Relaxed structures from a DFT study of Cl at the (11-21)[1-100] symmetric tilt grain boundary in hcp Ru

They can include metastable forms and reference structures, such as a clean host or a free molecule. Learned potentials proposed many of the starting structures, and made any amorphous part.

A periodic cell (ClRu160), relaxed in r2SCAN with the first 28 atoms held:
161
Lattice="9.3673 0 0 -4.6836 8.9433 0 0 0 25.8807" pbc="T T T"
Ru 2.342 2.517 0
Ru 7.025 2.517 0
Ru 0 6.989 0
Ru 4.684 6.989 0
Ru 1.033 0.376 0.723
Ru 5.717 0.376 0.723
Ru -1.309 4.848 0.723
Ru 3.375 4.848 0.723
Ru 0.158 2.822 1.337
Ru 4.842 2.822 1.337
Ru -2.184 7.294 1.337
Ru 2.5 7.294 1.337
Ru 3.35 0.806 1.944
Ru 8.034 0.806 1.944
Ru 1.008 5.278 1.944
Ru 5.692 5.278 1.944
Ru 1.333 0.806 23.937
Ru 6.017 0.806 23.937
Ru -1.008 5.278 23.937
Ru 3.675 5.278 23.937
Ru -0.158 2.822 24.543
Ru 4.526 2.822 24.543
Ru -2.5 7.294 24.543
Ru 2.184 7.294 24.543
Ru 3.65 0.376 25.157
Ru 8.334 0.376 25.157
Ru 1.309 4.848 25.157
Ru 5.992 4.848 25.157
Ru 2.494 3.225 2.592
Ru 7.178 3.224 2.595
Ru 0.153 7.696 2.598
Ru 4.836 7.697 2.598
Ru 0.972 1.196 3.236
Ru 5.656 1.196 3.236
Ru -1.371 5.667 3.238
Ru 3.312 5.668 3.236
Ru 0.184 3.645 3.869
Ru 4.868 3.646 3.871
Ru -2.159 8.118 3.872
Ru 2.526 8.119 3.872
Ru 3.305 1.611 4.508
Ru 7.987 1.613 4.519
Ru 0.964 6.089 4.52
Ru 5.648 6.087 4.518
Ru 7.204 4.048 5.163
Ru 2.52 4.056 5.156
Ru 0.179 8.526 5.165
Ru 4.865 8.531 5.167
Ru 0.965 2.022 5.809
Ru 5.649 2.014 5.808
Ru -1.379 6.494 5.802
Ru 3.309 6.497 5.801
Ru 0.177 4.467 6.444
Ru 4.86 4.46 6.428
Ru -2.164 8.934 6.453
Ru 2.522 8.933 6.452
Ru 3.292 2.414 7.055
Ru 7.994 2.416 7.084
Ru 0.963 6.913 7.074
Ru 5.649 6.903 7.074
Ru 0.172 0.392 7.73
Ru 4.86 0.387 7.739
Ru -2.164 4.856 7.711
Ru 2.501 4.886 7.684
Ru 0.953 2.818 8.372
Ru 5.66 2.816 8.367
Ru -1.391 7.296 8.366
Ru 3.302 7.287 8.389
Ru 2.537 0.788 9.031
Ru 7.197 0.781 9.048
Ru 0.153 5.281 8.978
Ru 4.901 5.296 8.997
Ru 3.407 3.297 9.444
Ru -1.411 3.211 9.64
Ru -3.692 7.743 9.616
Ru 0.967 7.688 9.686
Ru 0.138 1.181 10.345
Ru 4.83 1.174 10.308
Ru -2.203 5.648 10.289
Ru 2.495 5.679 10.339
Ru 0.726 3.743 10.898
Ru -1.31 7.952 10.922
Ru 5.664 3.598 10.983
Ru 3.305 8.072 10.976
Cl 2.656 3.066 11.43
Ru 4.916 6.118 11.452
Ru 7.205 1.612 11.598
Ru 0.146 6.079 11.666
Ru 2.468 1.017 11.857
Ru 1.037 8.582 12.225
Ru -1.347 4.049 12.273
Ru -3.855 8.324 12.288
Ru 3.743 4.422 12.626
Ru -0.002 1.913 12.972
Ru 4.673 1.966 13.01
Ru -2.343 6.398 12.973
Ru 2.225 6.491 13.057
Ru 1.314 4.091 13.653
Ru 6.004 4.089 13.739
Ru -0.986 8.549 13.731
Ru 3.591 8.597 13.74
Ru 6.852 1.677 14.32
Ru -0.126 6.125 14.314
Ru 4.555 6.161 14.335
Ru 2.22 1.668 14.371
Ru -0.951 3.66 14.937
Ru -3.317 8.163 14.919
Ru 1.323 8.152 14.943
Ru 3.695 3.693 15.012
Ru -0.142 1.247 15.599
Ru 4.538 1.255 15.614
Ru -2.494 5.724 15.586
Ru 2.184 5.734 15.591
Ru 1.371 3.295 16.233
Ru 6.068 3.28 16.247
Ru -0.973 7.752 16.229
Ru 3.721 7.763 16.243
Ru 2.163 0.836 16.874
Ru 6.849 0.837 16.872
Ru -0.181 5.306 16.871
Ru 4.508 5.313 16.881
Ru -0.956 2.864 17.518
Ru 3.73 2.859 17.549
Ru -3.302 7.334 17.514
Ru 1.384 7.331 17.518
Ru -0.176 0.421 18.166
Ru 4.506 0.414 18.168
Ru -2.518 4.89 18.165
Ru 2.167 4.888 18.172
Ru 1.379 2.449 18.808
Ru 6.062 2.449 18.812
Ru -0.963 6.919 18.811
Ru 3.72 6.922 18.811
Ru 2.167 0.007 19.444
Ru 6.849 0.009 19.443
Ru -0.174 4.479 19.441
Ru 4.509 4.482 19.447
Ru -0.965 2.043 20.075
Ru 3.719 2.04 20.081
Ru -3.308 6.516 20.072
Ru 1.375 6.513 20.075
Ru 2.162 4.071 20.718
Ru 6.847 4.072 20.718
Ru -0.179 8.543 20.717
Ru 4.504 8.543 20.717
Ru 1.378 1.628 21.364
Ru 6.063 1.628 21.365
Ru -0.963 6.1 21.36
Ru 3.72 6.102 21.364
Ru -0.185 3.657 22.011
Ru 4.499 3.657 22.015
Ru -2.527 8.129 22.011
Ru 2.156 8.129 22.012
Ru 3.713 1.204 22.646
Ru 8.397 1.204 22.646
Ru 1.371 5.676 22.646
Ru 6.055 5.676 22.646
Ru 2.187 3.229 23.286
Ru 6.871 3.229 23.286
Ru -0.155 7.7 23.285
Ru 4.529 7.701 23.286

A periodic cell (ClRu159), relaxed in r2SCAN with the first 28 atoms held:
160
Lattice="9.3673 0 0 -4.6836 8.9433 0 0 0 25.8807" pbc="T T T"
Ru 2.342 2.517 0
Ru 7.025 2.517 0
Ru 0 6.989 0
Ru 4.684 6.989 0
Ru 1.033 0.376 0.723
Ru 5.717 0.376 0.723
Ru -1.309 4.848 0.723
Ru 3.375 4.848 0.723
Ru 0.158 2.822 1.337
Ru 4.842 2.822 1.337
Ru -2.184 7.294 1.337
Ru 2.5 7.294 1.337
Ru 3.35 0.806 1.944
Ru 8.034 0.806 1.944
Ru 1.008 5.278 1.944
Ru 5.692 5.278 1.944
Ru 1.333 0.806 23.937
Ru 6.017 0.806 23.937
Ru -1.008 5.278 23.937
Ru 3.675 5.278 23.937
Ru -0.158 2.822 24.543
Ru 4.526 2.822 24.543
Ru -2.5 7.294 24.543
Ru 2.184 7.294 24.543
Ru 3.65 0.376 25.157
Ru 8.334 0.376 25.157
Ru 1.309 4.848 25.157
Ru 5.992 4.848 25.157
Ru 2.503 3.234 2.606
Ru 7.186 3.233 2.605
Ru 0.161 7.705 2.606
Ru 4.845 7.707 2.605
Ru 0.977 1.209 3.247
Ru 5.66 1.21 3.247
Ru -1.365 5.681 3.246
Ru 3.319 5.684 3.246
Ru 0.198 3.666 3.886
Ru 4.88 3.667 3.887
Ru -2.146 8.136 3.883
Ru 2.54 8.137 3.889
Ru 3.318 1.636 4.539
Ru 8.003 1.639 4.537
Ru 0.976 6.108 4.538
Ru 5.661 6.111 4.536
Ru 2.54 4.085 5.186
Ru 7.223 4.084 5.187
Ru 0.198 8.554 5.186
Ru 4.882 8.556 5.188
Ru 0.986 2.055 5.833
Ru 5.67 2.052 5.829
Ru -1.357 6.526 5.831
Ru 3.327 6.526 5.831
Ru 2.543 0.026 6.484
Ru 7.225 0.022 6.461
Ru 0.2 4.495 6.468
Ru 4.884 4.497 6.464
Ru 3.331 2.475 7.098
Ru 8.018 2.467 7.1
Ru 0.989 6.924 7.105
Ru 5.672 6.938 7.108
Ru 0.203 0.436 7.742
Ru 4.886 0.433 7.749
Ru -2.132 4.903 7.75
Ru 2.548 4.909 7.757
Ru 0.992 2.877 8.406
Ru 5.678 2.896 8.389
Ru -1.353 7.332 8.398
Ru 3.332 7.349 8.409
Ru 2.582 0.838 9.008
Ru 7.216 0.857 9.062
Ru 0.219 5.315 9.058
Ru 4.898 5.339 9.056
Ru -1.339 3.326 9.69
Ru 3.381 3.352 9.689
Ru -3.675 7.792 9.68
Ru 1.015 7.762 9.687
Ru 0.095 1.263 10.313
Ru 4.95 1.255 10.275
Ru -2.184 5.746 10.335
Ru 2.521 5.73 10.362
Ru 1.04 3.676 11.02
Ru 5.682 3.695 10.992
Ru -1.285 8.093 11.021
Ru 3.317 8.166 10.996
Cl 2.321 1.589 11.306
Ru 7.208 1.698 11.575
Ru 0.208 6.128 11.576
Ru 4.882 6.257 11.569
Ru 1.042 8.61 12.231
Ru -1.272 4.152 12.26
Ru 3.539 4.268 12.329
Ru -3.505 8.722 12.303
Ru 4.554 1.944 12.917
Ru -2.429 6.42 12.997
Ru 2.235 6.453 13.015
Ru -0.182 1.974 13.069
Ru 1.294 4.046 13.633
Ru 5.96 4.035 13.641
Ru -1.071 8.526 13.667
Ru 3.656 8.518 13.657
Ru 6.794 1.579 14.225
Ru 4.502 6.047 14.247
Ru 2.134 1.589 14.284
Ru -0.173 6.072 14.259
Ru -1.03 3.624 14.918
Ru 3.637 3.62 14.891
Ru -3.39 8.096 14.895
Ru 1.317 8.097 14.91
Ru -2.544 5.669 15.549
Ru 2.142 5.671 15.55
Ru -0.213 1.194 15.565
Ru 4.48 1.198 15.55
Ru 1.336 3.231 16.189
Ru 6.023 3.223 16.18
Ru -0.996 7.695 16.191
Ru 3.684 7.693 16.185
Ru 2.121 0.785 16.813
Ru 6.808 0.788 16.834
Ru 4.47 5.248 16.827
Ru -0.214 5.255 16.834
Ru -0.996 2.816 17.488
Ru 3.689 2.815 17.489
Ru -3.333 7.286 17.489
Ru 1.35 7.287 17.482
Ru 4.473 0.376 18.128
Ru 9.157 0.373 18.136
Ru 2.134 4.846 18.133
Ru 6.817 4.848 18.132
Ru 1.352 2.409 18.773
Ru 6.032 2.412 18.775
Ru -0.992 6.884 18.774
Ru 3.694 6.88 18.774
Ru -0.202 4.448 19.412
Ru 4.482 4.447 19.41
Ru -2.543 8.919 19.413
Ru 2.14 8.919 19.409
Ru 3.696 2.011 20.049
Ru -3.329 6.483 20.049
Ru -0.987 2.013 20.053
Ru 1.355 6.485 20.051
Ru 2.143 4.046 20.693
Ru 6.826 4.046 20.693
Ru -0.2 8.518 20.693
Ru 4.484 8.517 20.691
Ru 1.362 1.608 21.344
Ru 6.047 1.606 21.343
Ru -0.978 6.079 21.345
Ru 3.705 6.078 21.345
Ru -0.198 3.641 21.996
Ru 4.487 3.64 21.996
Ru -2.539 8.113 21.994
Ru 2.145 8.112 21.995
Ru 3.704 1.192 22.633
Ru 8.387 1.191 22.633
Ru 1.362 5.663 22.634
Ru 6.046 5.663 22.633
Ru 2.181 3.221 23.273
Ru 6.864 3.221 23.273
Ru -0.161 7.693 23.273
Ru 4.523 7.692 23.274

A slab (ClRu160, net moment 3.1 μB), relaxed in r2SCAN with the first 28 atoms held:
161
Lattice="9.3673 0 0 -4.6836 8.9433 0 0 0 37.85" pbc="T T F"
Ru 1.324 0.808 16.659
Ru 6.008 0.808 16.659
Ru -1.018 5.279 16.659
Ru 3.666 5.279 16.659
Ru -0.171 2.824 17.26
Ru 4.512 2.824 17.26
Ru -2.513 7.295 17.26
Ru 2.17 7.295 17.26
Ru 3.639 0.375 17.881
Ru 8.323 0.375 17.881
Ru 1.298 4.847 17.881
Ru 5.981 4.847 17.881
Ru 2.342 2.521 18.608
Ru 7.025 2.521 18.608
Ru 0 6.993 18.608
Ru 4.683 6.993 18.608
Ru 1.017 0.392 19.326
Ru 5.701 0.392 19.326
Ru -1.324 4.863 19.326
Ru 3.359 4.863 19.326
Ru 0.151 2.844 19.934
Ru 4.834 2.844 19.934
Ru -2.191 7.316 19.934
Ru 2.492 7.316 19.934
Ru 3.34 0.829 20.549
Ru 8.024 0.829 20.549
Ru 0.998 5.301 20.549
Ru 5.682 5.301 20.549
Ru 1.373 4.048 6.498
Ru 6.056 4.047 6.498
Ru -0.969 8.519 6.498
Ru 3.716 8.52 6.498
Ru 2.156 1.637 7.054
Ru 6.84 1.637 7.053
Ru -0.186 6.109 7.054
Ru 4.497 6.11 7.054
Ru -0.954 3.683 7.613
Ru 3.73 3.683 7.612
Ru -3.296 8.154 7.612
Ru 1.388 8.155 7.613
Ru -0.179 1.22 8.224
Ru 4.504 1.22 8.223
Ru -2.521 5.691 8.223
Ru 2.163 5.692 8.224
Ru 1.352 3.259 8.922
Ru 6.036 3.259 8.922
Ru -0.99 7.731 8.922
Ru 3.694 7.731 8.922
Ru 2.14 0.818 9.546
Ru 6.824 0.818 9.546
Ru -0.202 5.289 9.546
Ru 4.482 5.289 9.546
Ru -0.976 2.84 10.2
Ru 3.707 2.84 10.2
Ru -3.318 7.312 10.2
Ru 1.366 7.312 10.2
Ru -0.198 0.407 10.841
Ru 4.486 0.407 10.841
Ru -2.539 4.878 10.841
Ru 2.144 4.878 10.841
Ru 1.363 2.434 11.5
Ru 6.047 2.434 11.5
Ru -0.978 6.906 11.5
Ru 3.705 6.906 11.5
Ru -0.194 4.467 12.13
Ru 4.489 4.467 12.13
Ru -2.536 8.939 12.13
Ru 2.148 8.939 12.13
Ru -0.981 2.031 12.766
Ru 3.703 2.031 12.766
Ru -3.323 6.503 12.766
Ru 1.361 6.503 12.766
Ru 2.146 4.063 13.412
Ru 6.829 4.063 13.412
Ru -0.196 8.534 13.412
Ru 4.488 8.534 13.412
Ru 1.364 1.619 14.065
Ru 6.048 1.619 14.065
Ru -0.978 6.091 14.065
Ru 3.706 6.091 14.065
Ru -0.199 3.651 14.716
Ru 4.484 3.651 14.716
Ru -2.541 8.122 14.716
Ru 2.142 8.122 14.716
Ru 3.701 1.198 15.355
Ru 8.385 1.198 15.355
Ru 1.359 5.67 15.355
Ru 6.043 5.67 15.355
Ru 2.177 3.226 15.995
Ru 6.861 3.226 15.995
Ru -0.165 7.698 15.995
Ru 4.519 7.698 15.995
Ru 2.49 3.248 21.213
Ru 7.173 3.247 21.213
Ru 0.147 7.718 21.21
Ru 4.832 7.719 21.212
Ru 0.961 1.221 21.849
Ru -1.381 5.692 21.849
Ru 3.303 5.692 21.85
Ru 5.644 1.221 21.85
Ru 0.177 3.671 22.487
Ru 4.86 3.671 22.487
Ru -2.164 8.143 22.487
Ru 2.518 8.142 22.487
Ru 3.297 1.64 23.143
Ru 7.981 1.639 23.14
Ru 0.955 6.111 23.142
Ru 5.64 6.11 23.14
Ru 2.516 4.081 23.79
Ru 7.2 4.081 23.789
Ru 0.174 8.552 23.792
Ru 4.858 8.551 23.788
Ru 0.957 2.052 24.435
Ru 5.641 2.052 24.434
Ru -1.385 6.522 24.436
Ru 3.298 6.522 24.436
Ru 2.512 0.017 25.072
Ru 7.198 0.019 25.074
Ru 0.171 4.49 25.076
Ru 4.855 4.49 25.074
Ru 3.3 2.451 25.711
Ru 7.982 2.454 25.715
Ru 0.958 6.924 25.717
Ru 5.64 6.925 25.716
Ru 0.174 0.422 26.349
Ru 4.858 0.421 26.346
Ru -2.165 4.893 26.352
Ru 2.516 4.894 26.357
Ru 0.954 2.867 27.008
Ru 5.635 2.869 27.01
Ru -1.387 7.337 27.006
Ru 3.295 7.34 27.008
Ru 7.199 0.832 27.646
Ru 4.858 5.296 27.65
Ru 2.521 0.832 27.656
Ru 0.179 5.3 27.655
Ru -1.39 3.278 28.308
Ru 3.293 3.286 28.308
Ru -3.738 7.744 28.3
Ru 0.951 7.751 28.299
Ru 4.834 1.243 28.918
Ru 0.165 1.252 28.926
Ru -2.184 5.718 28.927
Ru 2.508 5.709 28.95
Ru 0.976 3.676 29.624
Ru 5.652 3.674 29.614
Ru -1.366 8.146 29.622
Ru 3.316 8.159 29.607
Ru 2.537 1.645 30.203
Ru 7.204 1.66 30.227
Ru 0.196 6.136 30.232
Ru 4.879 6.137 30.222
Ru -1.38 4.086 30.789
Ru 3.285 4.087 30.836
Ru -3.725 8.557 30.782
Ru 0.957 8.58 30.781
Ru 0.167 2.025 31.356
Ru 4.925 2.022 31.41
Ru -2.158 6.505 31.362
Ru 2.522 6.556 31.371
Cl 3.98 3.407 33.08

A slab (ClRu160, net moment 3.2 μB), relaxed in r2SCAN with the first 28 atoms held:
161
Lattice="9.3673 0 0 -4.6836 8.9433 0 0 0 37.85" pbc="T T F"
Ru 1.324 0.808 16.659
Ru 6.008 0.808 16.659
Ru -1.018 5.279 16.659
Ru 3.666 5.279 16.659
Ru -0.171 2.824 17.26
Ru 4.512 2.824 17.26
Ru -2.513 7.295 17.26
Ru 2.17 7.295 17.26
Ru 3.639 0.375 17.881
Ru 8.323 0.375 17.881
Ru 1.298 4.847 17.881
Ru 5.981 4.847 17.881
Ru 2.342 2.521 18.608
Ru 7.025 2.521 18.608
Ru 0 6.993 18.608
Ru 4.683 6.993 18.608
Ru 1.017 0.392 19.326
Ru 5.701 0.392 19.326
Ru -1.324 4.863 19.326
Ru 3.359 4.863 19.326
Ru 0.151 2.844 19.934
Ru 4.834 2.844 19.934
Ru -2.191 7.316 19.934
Ru 2.492 7.316 19.934
Ru 3.34 0.829 20.549
Ru 8.024 0.829 20.549
Ru 0.998 5.301 20.549
Ru 5.682 5.301 20.549
Ru 1.373 4.047 6.498
Ru 6.057 4.047 6.498
Ru -0.968 8.519 6.498
Ru 3.715 8.519 6.498
Ru 2.156 1.637 7.053
Ru 6.84 1.637 7.054
Ru -0.186 6.109 7.053
Ru 4.498 6.109 7.054
Ru -0.954 3.683 7.613
Ru 3.73 3.682 7.613
Ru -3.296 8.154 7.613
Ru 1.388 8.154 7.613
Ru -0.179 1.22 8.224
Ru 4.505 1.22 8.224
Ru -2.521 5.691 8.224
Ru 2.163 5.691 8.224
Ru 1.352 3.259 8.922
Ru 6.036 3.259 8.922
Ru -0.989 7.731 8.922
Ru 3.694 7.731 8.922
Ru 2.14 0.817 9.546
Ru 6.824 0.817 9.546
Ru -0.201 5.289 9.546
Ru 4.482 5.289 9.546
Ru -0.976 2.84 10.2
Ru 3.708 2.84 10.2
Ru -3.318 7.312 10.2
Ru 1.366 7.312 10.2
Ru -0.197 0.406 10.841
Ru 4.486 0.406 10.841
Ru -2.539 4.878 10.841
Ru 2.144 4.878 10.841
Ru 1.364 2.434 11.5
Ru 6.047 2.434 11.5
Ru -0.978 6.905 11.5
Ru 3.705 6.905 11.5
Ru -0.194 4.467 12.13
Ru 4.49 4.467 12.13
Ru -2.536 8.939 12.13
Ru 2.148 8.939 12.13
Ru -0.981 2.031 12.767
Ru 3.703 2.031 12.767
Ru -3.323 6.503 12.766
Ru 1.361 6.503 12.766
Ru 2.146 4.063 13.412
Ru 6.83 4.063 13.412
Ru -0.196 8.534 13.412
Ru 4.488 8.534 13.412
Ru 1.364 1.619 14.065
Ru 6.048 1.619 14.066
Ru -0.978 6.091 14.065
Ru 3.706 6.091 14.066
Ru -0.199 3.65 14.716
Ru 4.484 3.651 14.716
Ru -2.541 8.122 14.716
Ru 2.142 8.122 14.716
Ru 3.701 1.198 15.355
Ru 8.385 1.198 15.355
Ru 1.359 5.67 15.355
Ru 6.043 5.67 15.355
Ru 2.178 3.226 15.995
Ru 6.861 3.226 15.996
Ru -0.164 7.698 15.995
Ru 4.519 7.698 15.995
Ru 2.49 3.248 21.212
Ru 7.174 3.247 21.212
Ru 0.149 7.719 21.213
Ru 4.832 7.719 21.212
Ru 0.962 1.221 21.849
Ru -1.38 5.692 21.849
Ru 3.304 5.693 21.85
Ru 5.645 1.221 21.85
Ru 0.178 3.672 22.487
Ru 4.861 3.672 22.487
Ru -2.164 8.144 22.487
Ru 2.52 8.144 22.487
Ru 3.298 1.64 23.142
Ru 7.982 1.639 23.141
Ru 0.956 6.113 23.145
Ru 5.64 6.111 23.141
Ru 2.517 4.081 23.789
Ru 7.202 4.08 23.789
Ru 0.174 8.555 23.79
Ru 4.859 8.553 23.789
Ru 0.958 2.052 24.436
Ru 5.641 2.053 24.436
Ru -1.384 6.525 24.434
Ru 3.301 6.524 24.436
Ru 2.515 0.019 25.076
Ru 7.199 0.019 25.074
Ru 0.172 4.488 25.075
Ru 4.857 4.491 25.076
Ru 3.3 2.455 25.715
Ru 7.983 2.454 25.716
Ru 0.959 6.925 25.706
Ru 5.641 6.929 25.715
Ru -2.165 4.894 26.349
Ru 0.178 0.423 26.355
Ru 4.858 0.423 26.357
Ru 2.52 4.897 26.35
Ru 0.959 2.867 27.008
Ru 5.638 2.869 27.012
Ru -1.386 7.34 27.006
Ru 3.295 7.345 27.009
Ru 0.181 5.305 27.65
Ru 4.865 5.3 27.65
Ru 2.527 0.829 27.651
Ru 7.198 0.827 27.654
Ru -1.393 3.277 28.302
Ru 3.298 3.277 28.297
Ru -3.734 7.756 28.308
Ru 0.956 7.752 28.303
Ru 0.154 1.253 28.931
Ru -2.18 5.731 28.918
Ru 2.505 5.722 28.925
Ru 4.864 1.236 28.961
Ru 0.98 3.689 29.62
Ru 5.658 3.69 29.612
Ru -1.372 8.147 29.615
Ru 3.296 8.149 29.627
Ru 2.533 1.661 30.222
Ru 7.227 1.694 30.207
Ru 0.204 6.138 30.219
Ru 4.885 6.151 30.23
Ru -1.37 4.1 30.782
Ru 3.316 4.066 30.78
Ru -3.728 8.574 30.796
Ru 0.936 8.535 30.853
Ru 0.197 2.051 31.364
Ru 4.825 2.096 31.386
Ru -2.161 6.505 31.352
Ru 2.545 6.482 31.364
Cl 5.52 0.574 33.047

A slab (ClRu160, net moment 4.1 μB), relaxed in r2SCAN with the first 28 atoms held:
161
Lattice="9.3673 0 0 -4.6836 8.9433 0 0 0 37.85" pbc="T T F"
Ru 1.324 0.808 16.659
Ru 6.008 0.808 16.659
Ru -1.018 5.279 16.659
Ru 3.666 5.279 16.659
Ru -0.171 2.824 17.26
Ru 4.512 2.824 17.26
Ru -2.513 7.295 17.26
Ru 2.17 7.295 17.26
Ru 3.639 0.375 17.881
Ru 8.323 0.375 17.881
Ru 1.298 4.847 17.881
Ru 5.981 4.847 17.881
Ru 2.342 2.521 18.608
Ru 7.025 2.521 18.608
Ru 0 6.993 18.608
Ru 4.683 6.993 18.608
Ru 1.017 0.392 19.326
Ru 5.701 0.392 19.326
Ru -1.324 4.863 19.326
Ru 3.359 4.863 19.326
Ru 0.151 2.844 19.934
Ru 4.834 2.844 19.934
Ru -2.191 7.316 19.934
Ru 2.492 7.316 19.934
Ru 3.34 0.829 20.549
Ru 8.024 0.829 20.549
Ru 0.998 5.301 20.549
Ru 5.682 5.301 20.549
Ru 1.373 4.048 6.498
Ru 6.056 4.047 6.498
Ru -0.969 8.518 6.498
Ru 3.716 8.52 6.498
Ru 2.156 1.637 7.053
Ru 6.84 1.636 7.053
Ru -0.186 6.108 7.054
Ru 4.497 6.11 7.054
Ru -0.954 3.683 7.613
Ru 3.73 3.682 7.613
Ru -3.296 8.154 7.612
Ru 1.388 8.154 7.613
Ru -0.179 1.22 8.224
Ru 4.504 1.22 8.223
Ru -2.521 5.691 8.223
Ru 2.163 5.691 8.224
Ru 1.352 3.259 8.922
Ru 6.036 3.259 8.922
Ru -0.989 7.731 8.922
Ru 3.694 7.731 8.922
Ru 2.14 0.817 9.546
Ru 6.824 0.817 9.546
Ru -0.202 5.289 9.546
Ru 4.482 5.289 9.546
Ru -0.976 2.84 10.2
Ru 3.708 2.84 10.2
Ru -3.318 7.312 10.2
Ru 1.366 7.312 10.2
Ru -0.197 0.406 10.841
Ru 4.486 0.406 10.841
Ru -2.539 4.878 10.841
Ru 2.144 4.878 10.841
Ru 1.363 2.434 11.5
Ru 6.047 2.434 11.5
Ru -0.978 6.905 11.5
Ru 3.705 6.905 11.5
Ru -0.194 4.467 12.13
Ru 4.49 4.467 12.13
Ru -2.536 8.939 12.13
Ru 2.148 8.939 12.13
Ru -0.981 2.031 12.766
Ru 3.703 2.031 12.767
Ru -3.323 6.503 12.767
Ru 1.361 6.503 12.767
Ru 2.146 4.063 13.412
Ru 6.83 4.063 13.412
Ru -0.196 8.534 13.412
Ru 4.488 8.534 13.412
Ru 1.364 1.619 14.065
Ru 6.048 1.619 14.066
Ru -0.978 6.091 14.065
Ru 3.706 6.091 14.066
Ru -0.199 3.651 14.716
Ru 4.484 3.651 14.716
Ru -2.541 8.122 14.716
Ru 2.143 8.122 14.716
Ru 3.701 1.198 15.355
Ru 8.384 1.198 15.355
Ru 1.359 5.67 15.355
Ru 6.043 5.67 15.355
Ru 2.177 3.226 15.995
Ru 6.861 3.226 15.995
Ru -0.164 7.698 15.995
Ru 4.519 7.698 15.995
Ru 2.49 3.248 21.213
Ru 7.174 3.248 21.213
Ru 0.148 7.719 21.212
Ru 4.832 7.719 21.211
Ru 5.646 1.222 21.85
Ru -1.38 5.692 21.849
Ru 3.303 5.693 21.849
Ru 0.961 1.221 21.85
Ru 0.177 3.672 22.487
Ru 4.861 3.672 22.487
Ru -2.164 8.144 22.487
Ru 2.519 8.143 22.487
Ru 3.299 1.641 23.142
Ru 7.982 1.639 23.142
Ru 0.956 6.111 23.141
Ru 5.64 6.112 23.141
Ru 2.517 4.081 23.789
Ru 7.2 4.081 23.788
Ru 0.175 8.553 23.789
Ru 4.86 8.553 23.792
Ru 0.958 2.052 24.434
Ru 5.641 2.053 24.436
Ru -1.384 6.524 24.436
Ru 3.3 6.524 24.436
Ru 2.515 0.019 25.072
Ru 7.199 0.021 25.078
Ru 0.173 4.49 25.075
Ru 4.856 4.493 25.075
Ru 3.3 2.454 25.716
Ru 7.985 2.455 25.715
Ru 0.958 6.927 25.714
Ru 5.642 6.929 25.716
Ru 0.177 0.422 26.35
Ru 4.86 0.424 26.348
Ru -2.166 4.893 26.353
Ru 2.518 4.897 26.351
Ru 0.955 2.87 27.012
Ru 5.637 2.869 27.008
Ru -1.388 7.344 27.007
Ru 3.296 7.338 27.012
Ru 0.175 5.305 27.647
Ru 4.863 5.301 27.65
Ru 2.525 0.838 27.668
Ru 7.208 0.833 27.651
Ru -1.391 3.272 28.306
Ru 3.304 3.29 28.307
Ru -3.734 7.75 28.308
Ru 0.951 7.756 28.295
Ru 0.156 1.249 28.931
Ru 4.848 1.249 28.922
Ru -2.182 5.72 28.924
Ru 2.508 5.711 28.943
Ru 0.975 3.686 29.576
Ru 5.652 3.676 29.633
Ru -1.37 8.143 29.626
Ru 3.317 8.156 29.613
Ru 2.545 1.625 30.187
Ru 7.236 1.683 30.248
Ru 0.195 6.141 30.221
Ru 4.865 6.127 30.234
Ru -1.367 4.092 30.788
Ru 3.286 4.091 30.841
Ru -3.743 8.579 30.788
Ru 0.971 8.555 30.785
Ru 4.892 2.004 31.362
Ru 0.245 2.107 31.398
Ru -2.172 6.492 31.356
Ru 2.535 6.559 31.358
Cl 1.916 3.322 32.746
